Relaxed surfaces of YAu2 (I4/mmm)

Miller indices refer to the conventional cell with roughly a = 3.7 Å, c = 9.0 Å. A slab's termination, or an adsorbate's site, needn't be the most stable one. Unless it was free, the lattice is the bulk crystal's, which may come from another functional.

A (110) slab (12 Au and 6 Y atoms), relaxed in r2SCAN:
18
Lattice="5.221 0 0 -2.5603 4.5501 0 0 0 28.4774" pbc="T T F"
Y 0 0 7.61
Au 2.608 1.528 7.715
Au 0.052 3.022 7.715
Au 3.955 0.741 10.267
Y 1.33 2.275 10.296
Au -1.294 3.81 10.267
Y 0 0 12.918
Au 2.619 1.522 12.923
Au 0.042 3.028 12.923
Au 3.933 0.753 15.555
Y 1.33 2.275 15.559
Au -1.272 3.797 15.555
Y 0 0 18.181
Au 2.597 1.535 18.21
Au 0.064 3.016 18.21
Au 3.943 0.747 20.763
Au -1.282 3.803 20.763
Y 1.33 2.275 20.868

A (112) slab (14 Au and 7 Y atoms), relaxed in r2SCAN:
21
Lattice="5.221 0 0 0 5.271 0 0 0 30.455" pbc="T T F"
Au 2.483 0 7.891
Y 3.911 2.635 8.429
Au 5.159 0 9.108
Au 1.293 2.635 9.835
Y 2.543 0 10.698
Au 3.864 2.635 11.375
Au 5.154 0 12.228
Y 1.231 2.635 12.951
Au 2.514 0 13.715
Au 3.833 2.635 14.473
Y 5.121 0 15.228
Au 1.187 2.635 15.982
Au 2.506 0 16.74
Y 3.789 2.635 17.504
Au 5.087 0 18.227
Au 1.156 2.635 19.08
Y 2.477 0 19.757
Au 3.727 2.635 20.62
Au 5.082 0 21.347
Y 1.11 2.635 22.026
Au 2.537 0 22.564
